Relaxed structures from a DFT study of Mn at the Σ7 (111) twist grain boundary in fcc Cu

They can include metastable forms and reference structures, such as a clean host or a free molecule. Learned potentials proposed many of the starting structures, and made any amorphous part.

A periodic cell (Cu272Mn, net moment 4.1 μB), relaxed in r2SCAN with the first 42 atoms held:
273
Lattice="10.0342 5.7932 0 -10.0342 5.7932 0 0.9193 1.8469 27.0566" pbc="T T T"
Cu -2.649 2.04 0.041
Cu -4.966 2.892 0.038
Cu 1.723 2.892 0.038
Cu -0.711 3.716 0.015
Cu 5.978 3.716 0.015
Cu -7.898 6.226 0.034
Cu -1.209 6.226 0.034
Cu 5.481 6.226 0.034
Cu -5.994 7.833 0.041
Cu 0.696 7.833 0.041
Cu -1.621 8.685 0.038
Cu 2.634 9.509 0.015
Cu -0.296 1.278 0.087
Cu -3.052 4.601 0.088
Cu 3.637 4.601 0.088
Cu -5.489 5.315 0.107
Cu 1.201 5.315 0.107
Cu 7.89 5.315 0.107
Cu -3.64 7.071 0.087
Cu 3.049 7.071 0.087
Cu 0.293 10.394 0.088
Cu 1.228 2.668 24.914
Cu -2.705 5.989 24.91
Cu 3.984 5.988 24.91
Cu -4.551 7.746 24.891
Cu 2.138 7.746 24.891
Cu 8.828 7.746 24.891
Cu -2.117 8.461 24.914
Cu 4.572 8.461 24.914
Cu 0.64 11.782 24.91
Cu 3.565 3.552 24.982
Cu -0.69 4.374 24.962
Cu -5.063 5.232 24.956
Cu 1.626 5.232 24.956
Cu -6.964 6.836 24.963
Cu -0.274 6.836 24.963
Cu 6.415 6.836 24.963
Cu 0.22 9.345 24.982
Cu 6.91 9.345 24.982
Cu -4.034 10.167 24.962
Cu 2.655 10.167 24.962
Cu -1.718 11.024 24.956
Cu 2.634 1.784 2.119
Cu 0.251 2.631 2.109
Cu -2.137 3.433 2.108
Cu 4.552 3.433 2.108
Cu -4.52 4.264 2.132
Cu 2.169 4.262 2.132
Cu -6.939 5.095 2.113
Cu -0.248 5.096 2.113
Cu 6.441 5.095 2.116
Cu -9.315 5.94 2.129
Cu -2.624 5.942 2.129
Cu 4.066 5.94 2.129
Cu -5.02 6.749 2.132
Cu 1.67 6.748 2.132
Cu 8.358 6.748 2.133
Cu -0.71 7.578 2.12
Cu 5.979 7.577 2.119
Cu -3.093 8.424 2.112
Cu 3.597 8.423 2.109
Cu 1.207 9.226 2.108
Cu -1.176 10.056 2.135
Cu 1.198 1.514 4.178
Cu -1.186 2.336 4.181
Cu -3.572 3.159 4.181
Cu 3.117 3.157 4.184
Cu -5.966 3.992 4.178
Cu 0.723 3.993 4.182
Cu -1.666 4.818 4.175
Cu 5.021 4.815 4.181
Cu -4.053 5.646 4.187
Cu 2.635 5.641 4.184
Cu 9.324 5.645 4.191
Cu -6.447 6.47 4.182
Cu 0.244 6.47 4.184
Cu 6.932 6.47 4.186
Cu -2.142 7.306 4.184
Cu 4.547 7.304 4.18
Cu -4.529 8.128 4.182
Cu 2.16 8.128 4.178
Cu -0.227 8.952 4.186
Cu -2.621 9.786 4.185
Cu 1.675 10.609 4.177
Cu -0.236 1.23 6.246
Cu 1.677 2.882 6.244
Cu -0.711 3.712 6.243
Cu -3.092 4.538 6.234
Cu 3.59 4.531 6.246
Cu -5.488 5.366 6.241
Cu 1.202 5.363 6.247
Cu -7.885 6.198 6.232
Cu -1.186 6.195 6.243
Cu 5.499 6.191 6.246
Cu -3.576 7.021 6.247
Cu 3.11 7.013 6.234
Cu -5.966 7.844 6.248
Cu 0.727 7.847 6.249
Cu 7.411 7.848 6.249
Cu -1.665 8.676 6.249
Cu 5.024 8.674 6.238
Cu -4.056 9.503 6.248
Cu 2.632 9.504 6.237
Cu 0.245 10.329 6.249
Cu 7.889 5.365 6.252
Cu 0.238 2.607 8.308
Cu -2.142 3.429 8.31
Cu 4.541 3.424 8.314
Cu -4.518 4.256 8.287
Cu 2.154 4.251 8.309
Cu -6.932 5.1 8.285
Cu -0.229 5.088 8.307
Cu 6.457 5.087 8.311
Cu -2.616 5.915 8.301
Cu 4.064 5.903 8.301
Cu -5.009 6.737 8.316
Cu 1.679 6.736 8.311
Cu 8.366 6.743 8.315
Cu -7.405 7.57 8.307
Cu -0.708 7.567 8.311
Cu 5.974 7.567 8.314
Cu -3.105 8.398 8.312
Cu 3.58 8.382 8.286
Cu 1.201 9.223 8.317
Cu -1.189 10.046 8.314
Cu 0.715 11.71 8.301
Cu 1.189 1.505 10.359
Cu -1.185 2.325 10.388
Cu -3.56 3.12 10.386
Cu 3.102 3.147 10.386
Cu 0.721 3.979 10.376
Cu -1.656 4.804 10.362
Cu 5.032 4.795 10.364
Cu -4.029 5.632 10.365
Cu 2.63 5.615 10.365
Cu -6.43 6.492 10.379
Cu 0.25 6.454 10.38
Cu 6.948 6.457 10.383
Cu -2.147 7.301 10.361
Cu 4.533 7.263 10.362
Cu -4.536 8.124 10.39
Cu 2.125 8.108 10.391
Cu -0.244 8.931 10.388
Cu -2.624 9.773 10.38
Mn 4.066 9.773 10.381
Cu 1.659 10.616 10.363
Cu -0.721 11.414 10.367
Cu -3.045 4.483 12.412
Cu 3.65 4.488 12.414
Cu -7.873 6.236 12.385
Cu -1.191 6.237 12.389
Cu 5.506 6.231 12.39
Cu -3.62 6.96 12.411
Cu 3.066 6.956 12.409
Cu 9.758 6.952 12.41
Cu 0.298 10.278 12.417
Cu 1.63 2.871 12.46
Cu -0.688 3.72 12.457
Cu -5.463 5.345 12.497
Cu 1.219 5.333 12.465
Cu 7.911 5.332 12.469
Cu -5.968 7.847 12.489
Cu 0.714 7.841 12.489
Cu 7.412 7.839 12.488
Cu 4.979 8.65 12.492
Cu -1.717 8.665 12.463
Cu -4.031 9.515 12.46
Cu 2.644 9.513 12.49
Cu 0.27 1.643 14.647
Cu 2.631 2.397 14.604
Cu -1.742 3.254 14.594
Cu 0.691 4.076 14.572
Cu -3.661 4.961 14.64
Cu 3.029 4.962 14.638
Cu -5.505 6.591 14.613
Cu 1.183 6.581 14.596
Cu 7.877 6.581 14.597
Cu -3.08 7.437 14.649
Cu -0.716 8.186 14.605
Cu 5.984 8.186 14.625
Cu 1.593 9.043 14.615
Cu -5.089 9.052 14.595
Cu -2.654 9.87 14.577
Cu 4.036 9.869 14.588
Cu -0.314 10.752 14.642
Cu -1.232 5.676 14.667
Cu 5.459 5.681 14.671
Cu 3.613 7.438 14.65
Cu 2.114 11.469 14.667
Cu -0.269 2.998 16.671
Cu 2.12 3.803 16.667
Cu -2.188 4.63 16.696
Cu 4.501 4.632 16.695
Cu -6.461 5.464 16.681
Cu 0.229 5.462 16.676
Cu 6.92 5.464 16.678
Cu -4.082 6.306 16.693
Cu 2.606 6.307 16.69
Cu 9.298 6.306 16.689
Cu -8.376 7.117 16.695
Cu -1.689 7.116 16.695
Cu 5.001 7.117 16.7
Cu -5.997 7.949 16.687
Cu 0.691 7.942 16.689
Cu 7.389 7.945 16.689
Cu -3.616 8.792 16.673
Cu 3.075 8.791 16.679
Cu -1.224 9.594 16.67
Cu 5.466 9.596 16.675
Cu 1.157 10.425 16.7
Cu 1.171 2.712 18.742
Cu -0.738 4.367 18.746
Cu 5.951 4.367 18.747
Cu -5.035 5.193 18.747
Cu 1.654 5.193 18.744
Cu -4.561 7.68 18.746
Cu 2.128 7.679 18.748
Cu 8.82 7.68 18.747
Cu -2.175 8.505 18.744
Cu 4.515 8.505 18.747
Cu 2.607 10.16 18.75
Cu -1.69 10.986 18.745
Cu -3.132 3.534 18.752
Cu 3.557 3.536 18.751
Cu -2.65 6.019 18.753
Cu 4.039 6.02 18.753
Cu -6.948 6.846 18.751
Cu -0.26 6.844 18.751
Cu 6.431 6.846 18.751
Cu 0.212 9.327 18.751
Cu 0.695 11.814 18.753
Cu -1.696 3.262 20.813
Cu 0.698 4.095 20.81
Cu -3.604 4.918 20.817
Cu 3.085 4.918 20.816
Cu -1.218 5.741 20.814
Cu 5.472 5.742 20.814
Cu -5.52 6.577 20.811
Cu 1.169 6.576 20.81
Cu 7.859 6.577 20.81
Cu -3.129 7.402 20.806
Cu 3.56 7.402 20.807
Cu 10.251 7.402 20.807
Cu -7.434 8.23 20.815
Cu -0.744 8.229 20.815
Cu 5.946 8.23 20.817
Cu -5.041 9.055 20.813
Cu 1.648 9.055 20.814
Cu -2.647 9.888 20.81
Cu 4.043 9.888 20.811
Cu -0.259 10.711 20.816
Cu 2.127 11.535 20.815
Cu -0.247 2.998 22.862
Cu 2.135 3.828 22.889
Cu -2.164 4.631 22.887
Cu 4.525 4.631 22.886
Cu 0.217 5.476 22.877
Cu 6.906 5.476 22.877
Cu -4.092 6.306 22.865
Cu 2.597 6.306 22.865
Cu -8.386 7.115 22.869
Cu -1.697 7.114 22.868
Cu 4.993 7.114 22.869
Cu -6.01 7.959 22.882
Cu 0.68 7.958 22.882
Cu 7.37 7.959 22.882
Cu -3.592 8.791 22.863
Cu 3.098 8.791 22.863
Cu -1.209 9.621 22.889
Cu 5.48 9.621 22.89
Cu 1.18 10.424 22.887
Cu 3.562 11.27 22.878
Cu -0.747 12.099 22.864

A periodic cell (Cu272Mn, net moment 4.2 μB), relaxed in r2SCAN with the first 42 atoms held:
273
Lattice="10.0342 5.7932 0 -10.0342 5.7932 0 0.9193 1.8469 27.0566" pbc="T T T"
Cu -2.649 2.04 0.041
Cu -4.966 2.892 0.038
Cu 1.723 2.892 0.038
Cu -0.711 3.716 0.015
Cu 5.978 3.716 0.015
Cu -7.898 6.226 0.034
Cu -1.209 6.226 0.034
Cu 5.481 6.226 0.034
Cu -5.994 7.833 0.041
Cu 0.696 7.833 0.041
Cu -1.621 8.685 0.038
Cu 2.634 9.509 0.015
Cu -0.296 1.278 0.087
Cu -3.052 4.601 0.088
Cu 3.637 4.601 0.088
Cu -5.489 5.315 0.107
Cu 1.201 5.315 0.107
Cu 7.89 5.315 0.107
Cu -3.64 7.071 0.087
Cu 3.049 7.071 0.087
Cu 0.293 10.394 0.088
Cu 1.228 2.668 24.914
Cu -2.705 5.989 24.91
Cu 3.984 5.988 24.91
Cu -4.551 7.746 24.891
Cu 2.138 7.746 24.891
Cu 8.828 7.746 24.891
Cu -2.117 8.461 24.914
Cu 4.572 8.461 24.914
Cu 0.64 11.782 24.91
Cu 3.565 3.552 24.982
Cu -0.69 4.374 24.962
Cu -5.063 5.232 24.956
Cu 1.626 5.232 24.956
Cu -6.964 6.836 24.963
Cu -0.274 6.836 24.963
Cu 6.415 6.836 24.963
Cu 0.22 9.345 24.982
Cu 6.91 9.345 24.982
Cu -4.034 10.167 24.962
Cu 2.655 10.167 24.962
Cu -1.718 11.024 24.956
Cu 2.634 1.786 2.118
Cu 0.251 2.631 2.11
Cu -2.138 3.434 2.108
Cu 4.552 3.434 2.108
Cu -4.52 4.264 2.134
Cu 2.169 4.264 2.134
Cu -6.938 5.096 2.114
Cu -0.249 5.096 2.114
Cu 6.441 5.096 2.116
Cu -9.314 5.941 2.129
Cu -2.625 5.942 2.129
Cu 4.065 5.941 2.131
Cu -5.02 6.75 2.132
Cu 1.669 6.748 2.133
Cu 8.358 6.749 2.133
Cu -0.71 7.578 2.119
Cu 5.978 7.578 2.121
Cu -3.093 8.424 2.111
Cu 3.596 8.423 2.111
Cu 1.208 9.226 2.107
Cu -1.175 10.057 2.134
Cu 1.2 1.514 4.179
Cu -1.187 2.337 4.179
Cu -3.573 3.161 4.185
Cu 3.117 3.161 4.182
Cu -5.966 3.993 4.181
Cu 0.722 3.994 4.18
Cu -1.671 4.818 4.178
Cu 5.021 4.818 4.181
Cu -4.054 5.647 4.188
Cu 2.635 5.646 4.191
Cu 9.324 5.646 4.188
Cu -6.447 6.472 4.18
Cu 0.242 6.47 4.184
Cu 6.932 6.472 4.187
Cu -2.142 7.307 4.182
Cu 4.546 7.306 4.185
Cu -4.529 8.131 4.179
Cu 2.159 8.128 4.18
Cu -0.227 8.952 4.182
Cu -2.621 9.788 4.183
Cu 1.675 10.609 4.176
Cu -0.235 1.232 6.24
Cu 1.677 2.885 6.24
Cu -0.717 3.716 6.24
Cu -3.102 4.54 6.247
Cu 3.589 4.537 6.248
Cu -5.488 5.368 6.243
Cu 1.2 5.365 6.248
Cu -7.88 6.194 6.233
Cu -1.19 6.195 6.243
Cu 5.499 6.194 6.247
Cu -3.574 7.026 6.243
Cu 3.111 7.022 6.248
Cu -5.965 7.85 6.242
Cu 0.723 7.845 6.245
Cu 7.411 7.85 6.249
Cu -1.666 8.678 6.247
Cu 5.022 8.678 6.249
Cu -4.056 9.507 6.246
Cu 2.632 9.504 6.24
Cu 0.243 10.329 6.241
Cu 7.89 5.368 6.251
Cu 0.23 2.617 8.292
Cu -2.152 3.434 8.314
Cu 4.542 3.431 8.313
Cu -4.536 4.257 8.312
Cu 2.153 4.254 8.31
Cu -6.92 5.088 8.293
Cu -0.234 5.092 8.308
Cu 6.458 5.091 8.311
Cu -2.623 5.917 8.305
Cu 4.065 5.914 8.306
Cu -4.999 6.747 8.299
Cu 1.679 6.74 8.313
Cu 8.369 6.746 8.314
Cu -7.401 7.57 8.293
Cu -0.713 7.567 8.311
Cu 5.976 7.568 8.313
Cu -3.103 8.404 8.31
Cu 3.582 8.401 8.31
Cu 1.194 9.217 8.303
Cu -1.189 10.049 8.311
Cu 0.718 11.707 8.287
Cu 1.169 1.522 10.309
Cu -6.409 6.469 10.331
Cu 1.682 10.592 10.327
Cu -1.201 2.336 10.387
Cu -3.588 3.139 10.385
Cu 3.102 3.133 10.383
Cu 0.716 3.987 10.373
Cu -1.661 4.813 10.366
Cu 5.029 4.811 10.364
Cu -4.052 5.62 10.368
Cu 2.635 5.617 10.366
Cu 0.258 6.465 10.38
Cu 6.95 6.465 10.382
Cu -2.158 7.298 10.364
Cu 4.53 7.297 10.363
Cu -4.538 8.129 10.387
Cu 2.147 8.122 10.386
Cu -0.242 8.931 10.386
Cu -2.621 9.778 10.377
Cu 4.064 9.778 10.376
Cu -0.707 11.414 10.363
Cu -7.875 6.261 12.242
Cu -3.047 4.491 12.414
Cu 3.648 4.485 12.413
Cu -1.19 6.244 12.393
Cu 5.503 6.244 12.39
Cu -3.627 6.959 12.412
Cu 3.064 6.958 12.408
Cu 9.769 6.954 12.408
Cu 0.323 10.291 12.415
Cu 1.624 2.871 12.453
Cu -0.691 3.725 12.458
Cu -5.489 5.344 12.471
Cu 1.22 5.332 12.461
Cu 7.914 5.334 12.464
Cu -5.976 7.839 12.485
Cu 0.719 7.842 12.48
Cu 7.415 7.845 12.481
Cu -1.71 8.673 12.461
Cu 4.976 8.669 12.456
Cu -4.032 9.517 12.451
Cu 2.657 9.522 12.46
Cu 2.631 2.435 14.605
Cu -1.754 3.26 14.593
Cu 0.688 4.076 14.574
Cu -3.648 4.958 14.646
Cu 3.034 4.969 14.638
Cu -5.464 6.598 14.602
Cu 1.176 6.558 14.595
Cu 7.872 6.575 14.591
Cu -3.061 7.434 14.648
Cu 3.619 7.424 14.647
Cu -0.713 8.177 14.604
Cu 5.985 8.171 14.598
Cu 1.605 8.995 14.596
Cu -5.086 9.052 14.588
Cu 4.078 9.84 14.579
Cu -2.672 9.861 14.572
Cu -0.352 10.719 14.641
Mn 2.119 11.464 14.553
Cu 0.233 1.663 14.654
Cu -1.229 5.674 14.672
Cu 5.46 5.675 14.667
Cu -0.27 3.001 16.68
Cu 2.119 3.806 16.673
Cu -2.184 4.626 16.702
Cu 4.501 4.628 16.695
Cu -6.452 5.46 16.675
Cu 0.229 5.461 16.682
Cu 6.921 5.458 16.675
Cu -4.075 6.302 16.697
Cu 2.607 6.307 16.689
Cu 9.301 6.3 16.684
Cu -8.378 7.12 16.691
Cu -1.688 7.111 16.7
Cu 5.004 7.115 16.695
Cu -5.997 7.942 16.677
Cu 0.691 7.937 16.687
Cu 7.388 7.94 16.68
Cu -3.618 8.786 16.672
Cu 3.076 8.791 16.669
Cu -1.23 9.584 16.675
Cu 5.475 9.588 16.675
Cu 1.154 10.415 16.692
Cu 1.171 2.712 18.748
Cu 3.557 3.532 18.748
Cu 5.951 4.365 18.745
Cu 1.656 5.193 18.747
Cu -6.948 6.843 18.746
Cu 6.432 6.842 18.748
Cu -4.563 7.677 18.745
Cu 2.129 7.679 18.745
Cu 8.82 7.676 18.744
Cu -2.177 8.501 18.746
Cu 4.515 8.502 18.743
Cu 2.607 10.159 18.744
Cu -1.689 10.983 18.743
Cu 0.697 11.81 18.75
Cu -3.129 3.529 18.753
Cu -0.736 4.365 18.752
Cu -5.031 5.189 18.75
Cu -2.649 6.016 18.758
Cu 4.04 6.019 18.752
Cu -0.26 6.843 18.754
Cu 0.21 9.322 18.755
Cu -1.695 3.259 20.814
Cu 0.699 4.094 20.813
Cu -3.603 4.914 20.82
Cu 3.086 4.916 20.816
Cu -1.217 5.74 20.817
Cu 5.472 5.74 20.812
Cu -5.521 6.574 20.809
Cu 1.17 6.575 20.811
Cu 7.859 6.575 20.809
Cu -3.13 7.4 20.808
Cu 3.56 7.4 20.806
Cu 10.251 7.4 20.805
Cu -7.432 8.228 20.814
Cu -0.745 8.227 20.819
Cu 5.945 8.227 20.815
Cu -5.04 9.053 20.812
Cu 1.649 9.054 20.812
Cu -2.647 9.887 20.809
Cu 4.042 9.886 20.809
Cu -0.259 10.71 20.815
Cu 2.128 11.534 20.812
Cu -0.246 2.996 22.863
Cu 2.136 3.826 22.889
Cu -2.164 4.629 22.888
Cu 4.526 4.63 22.886
Cu 0.217 5.476 22.879
Cu 6.906 5.476 22.877
Cu -4.092 6.305 22.864
Cu 2.598 6.305 22.864
Cu -8.386 7.113 22.868
Cu -1.697 7.113 22.87
Cu 4.993 7.113 22.868
Cu -6.009 7.958 22.882
Cu 0.681 7.958 22.882
Cu 7.369 7.957 22.882
Cu -3.591 8.79 22.863
Cu 3.098 8.79 22.862
Cu -1.209 9.62 22.889
Cu 5.479 9.619 22.889
Cu 1.181 10.424 22.886
Cu 3.562 11.268 22.877
Cu -0.747 12.098 22.864

A periodic cell (Cu272Mn, net moment 4.2 μB), relaxed in r2SCAN with the first 42 atoms held:
273
Lattice="10.0342 5.7932 0 -10.0342 5.7932 0 0.9193 1.8469 27.0566" pbc="T T T"
Cu -2.649 2.04 0.041
Cu -4.966 2.892 0.038
Cu 1.723 2.892 0.038
Cu -0.711 3.716 0.015
Cu 5.978 3.716 0.015
Cu -7.898 6.226 0.034
Cu -1.209 6.226 0.034
Cu 5.481 6.226 0.034
Cu -5.994 7.833 0.041
Cu 0.696 7.833 0.041
Cu -1.621 8.685 0.038
Cu 2.634 9.509 0.015
Cu -0.296 1.278 0.087
Cu -3.052 4.601 0.088
Cu 3.637 4.601 0.088
Cu -5.489 5.315 0.107
Cu 1.201 5.315 0.107
Cu 7.89 5.315 0.107
Cu -3.64 7.071 0.087
Cu 3.049 7.071 0.087
Cu 0.293 10.394 0.088
Cu 1.228 2.668 24.914
Cu -2.705 5.989 24.91
Cu 3.984 5.988 24.91
Cu -4.551 7.746 24.891
Cu 2.138 7.746 24.891
Cu 8.828 7.746 24.891
Cu -2.117 8.461 24.914
Cu 4.572 8.461 24.914
Cu 0.64 11.782 24.91
Cu 3.565 3.552 24.982
Cu -0.69 4.374 24.962
Cu -5.063 5.232 24.956
Cu 1.626 5.232 24.956
Cu -6.964 6.836 24.963
Cu -0.274 6.836 24.963
Cu 6.415 6.836 24.963
Cu 0.22 9.345 24.982
Cu 6.91 9.345 24.982
Cu -4.034 10.167 24.962
Cu 2.655 10.167 24.962
Cu -1.718 11.024 24.956
Cu 2.634 1.785 2.119
Cu 0.251 2.63 2.111
Cu -2.138 3.433 2.107
Cu 4.552 3.434 2.109
Cu -4.52 4.264 2.133
Cu 2.169 4.264 2.135
Cu -6.938 5.096 2.114
Cu -0.249 5.095 2.115
Cu 6.44 5.096 2.115
Cu -9.314 5.941 2.129
Cu -2.624 5.941 2.129
Cu 4.065 5.941 2.131
Cu -5.02 6.749 2.133
Cu 1.669 6.748 2.133
Cu 8.358 6.749 2.132
Cu -0.711 7.577 2.119
Cu 5.978 7.578 2.119
Cu -3.093 8.423 2.111
Cu 3.597 8.423 2.111
Cu 1.208 9.226 2.107
Cu -1.176 10.057 2.133
Cu 1.201 1.513 4.181
Cu -1.186 2.336 4.179
Cu -3.573 3.16 4.183
Cu 3.117 3.159 4.185
Cu -5.966 3.994 4.18
Cu 0.723 3.992 4.183
Cu -1.669 4.815 4.179
Cu 5.02 4.816 4.181
Cu -4.053 5.646 4.188
Cu 2.635 5.645 4.191
Cu 9.323 5.646 4.186
Cu -6.446 6.472 4.183
Cu 0.243 6.469 4.184
Cu 6.93 6.471 4.184
Cu -2.143 7.305 4.182
Cu 4.545 7.306 4.183
Cu -4.529 8.129 4.181
Cu 2.16 8.129 4.179
Cu -0.228 8.952 4.18
Cu -2.622 9.786 4.181
Cu 1.676 10.61 4.176
Cu -0.234 1.23 6.241
Cu 1.678 2.883 6.247
Cu -0.713 3.711 6.245
Cu -3.101 4.537 6.246
Cu 3.588 4.537 6.249
Cu -5.485 5.368 6.244
Cu 1.2 5.365 6.249
Cu 7.888 5.367 6.245
Cu -7.878 6.194 6.239
Cu -1.19 6.19 6.241
Cu 5.498 6.194 6.245
Cu -3.576 7.023 6.246
Cu 3.111 7.023 6.247
Cu -5.965 7.848 6.248
Cu 0.723 7.845 6.243
Cu 7.41 7.848 6.246
Cu -1.667 8.675 6.242
Cu 5.021 8.678 6.245
Cu -4.057 9.505 6.247
Cu 2.633 9.506 6.24
Cu 0.243 10.33 6.238
Cu 0.238 2.606 8.308
Cu -2.149 3.431 8.312
Cu 4.541 3.431 8.315
Cu -4.533 4.255 8.31
Cu 2.154 4.252 8.312
Cu -6.912 5.091 8.294
Cu -0.232 5.086 8.309
Cu 6.457 5.09 8.308
Cu -2.624 5.912 8.305
Cu 4.064 5.914 8.305
Cu -5.007 6.744 8.314
Cu 1.679 6.742 8.313
Cu 8.366 6.746 8.306
Cu -7.4 7.566 8.31
Cu -0.715 7.558 8.299
Cu 5.974 7.569 8.309
Cu -3.105 8.4 8.309
Cu 3.583 8.401 8.308
Cu 1.197 9.222 8.298
Cu -1.193 10.047 8.298
Cu 0.72 11.709 8.29
Cu -0.248 8.913 10.345
Cu 1.705 10.608 10.319
Cu -0.716 11.417 10.339
Cu 1.185 1.501 10.357
Cu -1.198 2.333 10.385
Cu -3.586 3.139 10.383
Cu 3.102 3.136 10.386
Cu 0.72 3.978 10.376
Cu -1.659 4.81 10.365
Cu 5.03 4.811 10.363
Cu -4.053 5.62 10.368
Cu 2.635 5.619 10.365
Cu -6.428 6.465 10.38
Cu 0.258 6.459 10.379
Cu 6.945 6.467 10.375
Cu -2.159 7.294 10.362
Cu 4.528 7.297 10.36
Cu -4.541 8.126 10.386
Cu 2.145 8.128 10.384
Cu -2.624 9.775 10.373
Cu 4.071 9.777 10.372
Cu 0.321 10.267 12.292
Cu -3.04 4.493 12.415
Cu 3.647 4.487 12.412
Cu -7.89 6.233 12.387
Cu -1.189 6.246 12.391
Cu 5.499 6.243 12.387
Cu 9.751 6.944 12.407
Cu -3.622 6.964 12.409
Cu 3.062 6.959 12.409
Cu -4.035 9.514 12.45
Cu 2.662 9.52 12.447
Cu 1.625 2.871 12.457
Cu -0.688 3.72 12.458
Cu -5.47 5.338 12.466
Cu 1.218 5.334 12.459
Cu 7.901 5.337 12.459
Cu -5.975 7.84 12.481
Cu 0.718 7.847 12.481
Cu 7.405 7.85 12.478
Cu -1.701 8.682 12.464
Cu 4.973 8.668 12.455
Cu 0.265 1.68 14.643
Cu 2.631 2.399 14.599
Cu -1.748 3.253 14.593
Cu 0.696 4.093 14.572
Cu -3.658 4.956 14.644
Cu 3.032 4.957 14.639
Cu -5.487 6.587 14.594
Cu 1.195 6.578 14.589
Cu 7.836 6.599 14.594
Cu 3.624 7.426 14.646
Cu -0.716 8.145 14.608
Cu 5.964 8.205 14.604
Cu -5.1 9.044 14.588
Cu 1.632 9.029 14.589
Cu -2.692 9.851 14.576
Cu 4.041 9.869 14.573
Mn -0.314 10.747 14.555
Cu -1.233 5.66 14.666
Cu 5.451 5.676 14.665
Cu -3.076 7.424 14.653
Cu 2.159 11.487 14.675
Cu -0.271 3.005 16.676
Cu 2.119 3.801 16.667
Cu -2.188 4.63 16.7
Cu 4.503 4.627 16.694
Cu -6.451 5.46 16.685
Cu 0.231 5.467 16.675
Cu 6.923 5.46 16.672
Cu -4.082 6.303 16.695
Cu 2.61 6.306 16.687
Cu 9.295 6.314 16.692
Cu -8.381 7.115 16.689
Cu -1.69 7.109 16.701
Cu 5.006 7.114 16.695
Cu -5.998 7.942 16.679
Cu 0.697 7.948 16.676
Cu 7.383 7.949 16.685
Cu -3.62 8.784 16.676
Cu 3.082 8.789 16.673
Cu -1.229 9.584 16.674
Cu 5.468 9.594 16.674
Cu 1.167 10.422 16.697
Cu 1.17 2.711 18.741
Cu 3.557 3.533 18.747
Cu -0.737 4.37 18.748
Cu 5.952 4.366 18.745
Cu -5.034 5.19 18.75
Cu 1.655 5.193 18.742
Cu -6.95 6.844 18.748
Cu -0.257 6.847 18.748
Cu 6.433 6.843 18.749
Cu -4.564 7.678 18.747
Cu 2.129 7.68 18.743
Cu 4.517 8.502 18.744
Cu 0.213 9.327 18.749
Cu -1.689 10.985 18.744
Cu -3.131 3.534 18.753
Cu -2.65 6.019 18.757
Cu 4.041 6.018 18.751
Cu 8.817 7.684 18.751
Cu -2.178 8.5 18.75
Cu 2.611 10.158 18.753
Cu 0.695 11.812 18.752
Cu -1.695 3.263 20.816
Cu 0.699 4.094 20.808
Cu -3.604 4.917 20.819
Cu 3.086 4.917 20.814
Cu -1.217 5.742 20.815
Cu 5.472 5.741 20.813
Cu -5.521 6.575 20.811
Cu 1.17 6.576 20.809
Cu 7.859 6.576 20.81
Cu -3.131 7.4 20.811
Cu 3.561 7.4 20.805
Cu 10.251 7.401 20.806
Cu -7.433 8.229 20.814
Cu -0.744 8.229 20.815
Cu 5.946 8.228 20.815
Cu -5.041 9.055 20.812
Cu 1.649 9.053 20.813
Cu -2.647 9.888 20.809
Cu 4.044 9.886 20.813
Cu -0.259 10.71 20.816
Cu 2.127 11.534 20.814
Cu -0.246 2.997 22.862
Cu 2.136 3.828 22.888
Cu -2.164 4.631 22.888
Cu 4.525 4.631 22.886
Cu 0.217 5.476 22.877
Cu 6.907 5.476 22.877
Cu -4.092 6.305 22.866
Cu 2.598 6.305 22.864
Cu -8.386 7.114 22.868
Cu -1.696 7.115 22.869
Cu 4.993 7.114 22.869
Cu -6.01 7.958 22.882
Cu 0.68 7.958 22.882
Cu 7.37 7.958 22.882
Cu -3.592 8.791 22.863
Cu 3.098 8.79 22.862
Cu -1.209 9.621 22.889
Cu 5.481 9.62 22.891
Cu 1.18 10.424 22.887
Cu 3.561 11.269 22.878
Cu -0.747 12.099 22.864
